Relaxed structures: C2/m Gd3BiO3(100) on I4/mmm Sr2ZnN2(001)

1 cell of Gd3BiO3(100) on 3 of Sr2ZnN2(001), with [010] along [010]; the film is strained by −2.3% and −2.4% in the plane and +1.7% along its normal. The learned potential PET-MAD placed the film on the substrate, for up to three pairs of terminations. DFT then relaxed up to 6 Å on each side of the interface, with the rest of the substrate held and the rest of the film rigid, and the same atoms of each slab alone.

The interface (8 Bi, 24 Gd, 24 N, 24 O, 24 Sr and 12 Zn atoms), relaxed in r2SCAN+rVV10:
116
Lattice="3.8412 0 0 0 11.5236 0 0 0 60.48" pbc="T T F"
Sr 0.005 0.002 6.541
Sr 0.005 3.843 6.541
Sr 0.005 7.684 6.541
N 1.924 1.92 6.831
N 1.924 5.762 6.831
N 1.924 9.603 6.831
Zn 1.922 1.922 8.651
Zn 1.922 5.763 8.651
Zn 1.922 9.604 8.651
N 1.92 1.92 10.475
N 1.92 5.762 10.475
N 1.92 9.603 10.475
Sr 3.837 0 10.657
Sr 3.837 3.841 10.657
Sr 3.837 7.682 10.657
Sr 1.921 1.921 13.001
Sr 1.921 5.762 13.001
Sr 1.921 9.603 13.001
N 0 0 13.197
N 0 3.841 13.197
N 0 7.682 13.197
Zn 0 0 15.023
Zn 0 3.841 15.023
Zn 0 7.682 15.023
N 0 0 16.85
N 0 3.841 16.85
N 0 7.682 16.85
Sr 1.921 1.921 17.046
Sr 1.921 5.762 17.046
Sr 1.921 9.603 17.046
Sr 0 0 19.393
Sr 0 3.841 19.393
Sr 0 7.682 19.393
N 1.921 1.921 19.589
N 1.921 5.762 19.589
N 1.921 9.603 19.589
Zn 1.921 1.921 21.415
Zn 1.921 5.762 21.415
Zn 1.921 9.603 21.415
N 1.921 1.921 23.242
N 1.921 5.762 23.242
N 1.921 9.603 23.242
Sr 0 0 23.438
Sr 0 3.841 23.438
Sr 0 7.682 23.438
Sr 1.921 9.623 25.733
N 0 0.014 25.782
Sr 1.921 1.938 25.786
Sr 1.922 5.734 25.857
N 0.001 7.674 26.128
N 0.001 3.856 26.181
Zn 0.003 0.047 27.568
Zn 0.004 7.67 27.939
Zn 0.003 3.773 28.027
N 0.006 11.509 29.33
Sr 1.926 9.805 29.516
N 0.006 7.774 29.79
N 0.006 3.768 29.895
Sr 1.923 1.725 30.004
Sr 1.927 5.656 29.987
Gd 0.007 8.404 31.949
O 1.928 9.677 31.938
O 0.009 1.043 32.05
Gd 0.008 3.245 32.733
Gd 1.93 0.199 33.021
Bi 1.929 6.193 33.174
O 1.929 2.426 33.423
O 0.008 3.467 35.001
Gd 0.008 5.611 35.622
Bi 0.009 11.296 35.618
Gd 1.929 2.657 35.772
Gd 1.929 8.706 35.856
O 0.009 7.699 36.309
O 1.929 4.948 36.587
O 1.93 8.816 38.009
Bi 0.005 2.513 38.663
Gd 1.929 11.216 38.683
Gd 1.929 5.049 38.782
Gd 0.008 8.374 39.099
O 0.008 6.112 39.195
O 0.01 10.484 39.533
O 1.93 0.324 40.901
O 1.931 4.695 41.228
Gd 1.928 2.433 41.328
Gd 0.008 5.759 41.647
Bi 1.93 8.297 41.766
Gd 0.008 11.114 41.751
O 0.008 1.998 42.42
O 0.009 5.731 43.899
Gd 0.009 8.131 44.573
Bi 1.926 10.951 44.553
Gd 0.009 1.964 44.672
Gd 1.929 5.288 44.989
O 1.928 3.027 45.085
O 1.931 7.399 45.423
O 0.009 8.762 46.792
O 0.01 1.61 47.118
Gd 0.008 10.871 47.218
Gd 1.929 2.673 47.537
Gd 1.929 8.029 47.641
Bi 0.009 5.212 47.656
O 1.929 10.436 48.311
O 1.929 2.61 49.78
Gd 1.929 5.125 50.385
Bi 0.006 7.871 50.405
Gd 1.929 10.334 50.534
Gd 0.007 2.213 50.884
O 0.007 11.45 51.056
O 0.009 4.347 51.192
O 1.928 5.672 52.585
O 1.929 10.08 52.966
Gd 1.93 7.791 53.17
Gd 0.007 4.974 53.32
Gd 0.007 11.203 53.283
Bi 1.926 2.195 53.795
O 0.01 7.141 54.005

The strained slab of C2/m Gd3BiO3(100) alone (8 Bi, 24 Gd and 24 O atoms), relaxed in r2SCAN+rVV10:
56
Lattice="3.8412 0 0 0 11.5236 0 0 0 35.84" pbc="T T F"
O 0.011 0.582 6.939
Bi 1.932 5.457 7.388
Gd 0.011 2.777 7.684
Gd 0.012 7.91 7.732
Gd 1.932 11.41 7.796
O 1.932 9.103 8.026
O 1.932 2.001 8.453
O 0.011 3.314 9.852
O 0.012 7.75 9.965
Gd 0.011 5.463 10.207
Gd 1.932 8.883 10.488
Bi 0.012 11.334 10.611
Gd 1.932 2.486 10.675
O 1.932 5.096 11.319
O 1.934 8.763 12.77
Bi 0.009 2.46 13.423
Gd 1.933 11.163 13.444
Gd 1.933 4.997 13.542
Gd 0.012 8.321 13.86
O 0.011 6.06 13.956
O 0.014 10.431 14.293
O 1.933 0.271 15.662
O 1.934 4.643 15.989
Gd 1.932 2.38 16.089
Gd 0.012 5.706 16.408
Bi 1.934 8.245 16.527
Gd 0.012 11.062 16.511
O 0.012 1.945 17.181
O 0.013 5.678 18.66
Gd 0.012 8.078 19.334
Bi 1.929 10.899 19.314
Gd 0.013 1.911 19.433
O 1.932 2.974 19.846
Gd 1.933 5.236 19.75
O 1.934 7.346 20.184
O 0.013 8.71 21.552
O 0.014 1.557 21.879
Gd 0.011 10.819 21.979
Gd 1.932 2.621 22.298
Bi 0.013 5.159 22.417
Gd 1.932 7.976 22.402
O 1.933 10.383 23.072
O 1.933 2.558 24.541
Gd 1.932 5.072 25.146
Bi 0.01 7.819 25.166
Gd 1.932 10.281 25.295
Gd 0.011 2.161 25.645
O 0.011 11.397 25.817
O 0.013 4.294 25.953
O 1.932 5.62 27.346
O 1.932 10.027 27.727
Gd 1.934 7.739 27.93
Gd 0.011 11.151 28.044
Gd 0.011 4.921 28.081
Bi 1.93 2.143 28.556
O 0.014 7.089 28.766
